Relaxed structures: P21/m TiS3(001) on P42/mnm GeO2(110)

3 cells of TiS3(001) on 3 of GeO2(110), with [1-10] along [1-10]; the film is strained by +4.5% and +0.9% in the plane and −1.4% along its normal. The learned potential PET-MAD placed the film on the substrate, for up to three pairs of terminations. DFT then relaxed up to 6 Å on each side of the interface, with the rest of the substrate held and the rest of the film rigid, and the same atoms of each slab alone.

The interface (36 Ge, 72 O, 54 S and 18 Ti atoms), relaxed in r2SCAN+rVV10:
180
Lattice="0 6.2219 0 -8.6258 0 0 0 0 57.6" pbc="T T F"
O -5.753 0.003 7.038
O -2.878 0.003 7.038
O -0.003 0.003 7.038
O -7.189 1.957 8.136
O -4.314 1.957 8.136
O -1.438 1.957 8.136
O -7.19 4.259 8.127
O -4.315 4.259 8.127
O -1.44 4.259 8.127
Ge -7.191 6.22 8.113
Ge -4.315 6.22 8.113
Ge -1.44 6.22 8.113
Ge -5.752 3.109 8.423
Ge -2.877 3.109 8.423
Ge -0.002 3.109 8.423
O -5.75 6.217 9.478
O -2.875 6.217 9.478
O 0 6.217 9.478
O -5.751 3.111 10.22
O -2.876 3.111 10.22
O -0.001 3.111 10.22
O -7.189 1.223 11.404
O -4.313 1.223 11.404
O -1.438 1.223 11.404
O -7.188 4.997 11.408
O -4.313 4.997 11.408
O -1.438 4.997 11.408
Ge -5.751 6.221 11.35
Ge -2.876 6.221 11.35
Ge 0 6.221 11.35
Ge -7.188 3.11 11.459
Ge -4.313 3.11 11.459
Ge -1.438 3.11 11.459
O -5.751 3.111 12.616
O -2.875 3.111 12.616
O 0 3.111 12.616
O -5.751 0 13.306
O -2.875 0 13.306
O 0 0 13.306
Ge -7.188 0 14.517
Ge -4.313 0 14.517
Ge -1.438 0 14.517
O -7.188 1.901 14.517
O -4.313 1.901 14.517
O -1.438 1.901 14.517
Ge -5.751 3.111 14.517
Ge -2.875 3.111 14.517
Ge 0 3.111 14.517
O -7.188 4.321 14.517
O -4.313 4.321 14.517
O -1.438 4.321 14.517
O -5.751 0 15.727
O -2.875 0 15.727
O 0 0 15.727
O -5.751 3.111 16.417
O -2.875 3.111 16.417
O 0 3.111 16.417
Ge -5.751 0 17.627
Ge -2.875 0 17.627
Ge 0 0 17.627
O -7.188 1.21 17.627
O -4.313 1.21 17.627
O -1.438 1.21 17.627
Ge -7.188 3.111 17.627
Ge -4.313 3.111 17.627
Ge -1.438 3.111 17.627
O -7.188 5.012 17.627
O -4.313 5.012 17.627
O -1.438 5.012 17.627
O -5.751 3.111 18.838
O -2.875 3.111 18.838
O 0 3.111 18.838
O -5.751 0 19.528
O -2.875 0 19.528
O 0 0 19.528
Ge -7.189 0 20.695
Ge -4.314 -0.001 20.691
O -7.189 1.889 20.741
O -4.314 1.888 20.733
O -1.435 1.888 20.731
O -7.188 4.333 20.738
O -4.313 4.333 20.729
O -1.437 4.333 20.733
Ge -1.436 6.221 20.691
Ge -5.751 3.111 20.797
Ge -2.875 3.11 20.794
Ge 0.001 3.111 20.798
O -5.751 0 21.932
O -2.876 6.219 21.924
O 0 6.22 21.933
O -8.624 3.11 22.663
O -5.751 3.111 22.66
O -2.874 3.114 22.654
Ge -8.625 0.001 23.738
Ge -5.748 0.003 23.736
Ge -2.874 0.001 23.724
O -7.189 1.157 24.002
O -4.308 1.157 23.986
O -1.436 1.158 23.992
Ge -7.187 3.112 24.03
Ge -4.31 3.111 24.019
Ge -1.437 3.113 24.023
O -7.182 5.067 24.003
O -4.312 5.067 23.993
O -1.439 5.069 23.989
O -5.743 3.095 25.095
O -2.874 3.115 25.085
O -0.002 3.126 25.097
S -4.732 0.297 27.684
S -0.748 6.125 27.687
S -3.622 1.996 27.826
S -7.597 2.352 27.819
S -6.514 4.069 27.816
S -1.866 4.427 27.801
Ti -2.745 0.099 29.229
Ti -5.624 2.175 29.262
Ti -8.491 4.244 29.256
S -7.058 0.097 30.138
S -1.308 2.17 30.14
S -4.182 4.246 30.141
S -4.184 1.111 30.979
S -7.059 3.21 30.998
S -1.306 5.301 30.975
Ti -8.496 1.131 31.877
Ti -2.746 3.205 31.877
Ti -5.621 5.279 31.877
S -6.457 0.929 33.331
S -0.707 3.003 33.331
S -3.582 5.077 33.331
S -1.901 1.361 33.363
S -4.776 3.436 33.363
S -7.651 5.51 33.363
S -4.248 1.005 36.372
S -8.308 1.433 36.404
S -7.123 3.079 36.372
S -2.558 3.507 36.404
S -1.372 5.153 36.372
S -5.433 5.581 36.404
Ti -6.27 1.228 37.859
Ti -0.519 3.302 37.859
Ti -3.395 5.376 37.859
S -1.964 1.224 38.754
S -4.839 3.298 38.754
S -7.714 5.372 38.754
S -4.834 0.19 39.592
S -7.709 2.264 39.592
S -1.958 4.338 39.592
Ti -0.526 0.185 40.49
Ti -3.401 2.26 40.49
Ti -6.276 4.333 40.49
S -1.362 2.057 41.944
S -4.237 4.131 41.944
S -7.113 6.205 41.944
S -2.556 0.416 41.976
S -5.431 2.49 41.976
S -8.307 4.564 41.976
S -4.903 0.06 44.985
S -0.338 0.488 45.017
S -7.778 2.134 44.985
S -3.213 2.562 45.017
S -2.028 4.207 44.985
S -6.088 4.636 45.017
Ti -6.925 0.282 46.472
Ti -1.175 2.357 46.472
Ti -4.05 4.43 46.472
S -2.612 0.279 47.365
S -5.487 2.353 47.365
S -8.363 4.427 47.365
S -8.364 1.319 48.19
S -2.613 3.393 48.19
S -5.488 5.467 48.19
Ti -4.052 1.314 49.09
Ti -6.927 3.388 49.09
Ti -1.176 5.462 49.09
S -2.021 1.107 50.548
S -4.896 3.181 50.548
S -7.772 5.255 50.548
S -6.078 1.531 50.561
S -0.328 3.605 50.561
S -3.203 5.679 50.561

The strained slab of P21/m TiS3(001) alone (54 S and 18 Ti atoms), relaxed in r2SCAN+rVV10:
72
Lattice="0 6.2219 0 -8.6258 0 0 0 0 35.84" pbc="T T F"
S -4.772 0.316 6.519
S -3.587 1.968 6.521
S -7.647 2.39 6.519
S -6.462 4.042 6.521
S -1.897 4.464 6.519
S -0.712 6.116 6.521
Ti -2.742 0.105 7.991
Ti -5.617 2.179 7.991
Ti -8.492 4.253 7.991
S -7.056 0.102 8.885
S -1.306 2.176 8.885
S -4.181 4.25 8.885
S -4.179 1.141 9.727
S -7.055 3.216 9.728
S -1.304 5.29 9.727
Ti -8.493 1.138 10.621
Ti -2.742 3.212 10.621
Ti -5.618 5.286 10.621
S -6.454 0.936 12.076
S -1.898 1.369 12.108
S -0.703 3.01 12.076
S -4.773 3.443 12.108
S -3.579 5.084 12.076
S -7.648 5.517 12.108
S -4.245 1.012 15.117
S -8.305 1.44 15.148
S -7.12 3.086 15.117
S -2.554 3.514 15.148
S -1.369 5.16 15.117
S -5.43 5.588 15.148
Ti -6.267 1.235 16.603
Ti -0.516 3.309 16.603
Ti -3.392 5.383 16.603
S -1.961 1.231 17.498
S -4.836 3.305 17.498
S -7.711 5.379 17.498
S -4.83 0.197 18.337
S -7.706 2.271 18.337
S -1.955 4.345 18.337
Ti -0.522 0.193 19.234
Ti -3.398 2.267 19.234
Ti -6.273 4.341 19.234
S -2.553 0.423 20.72
S -1.359 2.064 20.688
S -5.428 2.497 20.72
S -4.234 4.138 20.688
S -8.304 4.571 20.72
S -7.109 6.213 20.688
S -4.9 0.067 23.729
S -7.775 2.141 23.729
S -2.025 4.215 23.729
S -0.334 0.495 23.761
S -3.21 2.569 23.761
S -6.085 4.643 23.761
Ti -6.922 0.29 25.216
Ti -1.172 2.364 25.216
Ti -4.047 4.438 25.216
S -2.609 0.286 26.109
S -5.484 2.36 26.109
S -8.36 4.434 26.109
S -8.36 1.326 26.934
S -2.61 3.4 26.934
S -5.485 5.474 26.934
Ti -4.048 1.321 27.834
Ti -6.924 3.395 27.834
Ti -1.173 5.469 27.834
S -2.018 1.114 29.293
S -6.075 1.538 29.305
S -4.893 3.188 29.293
S -0.325 3.612 29.305
S -7.768 5.262 29.293
S -3.2 5.686 29.305
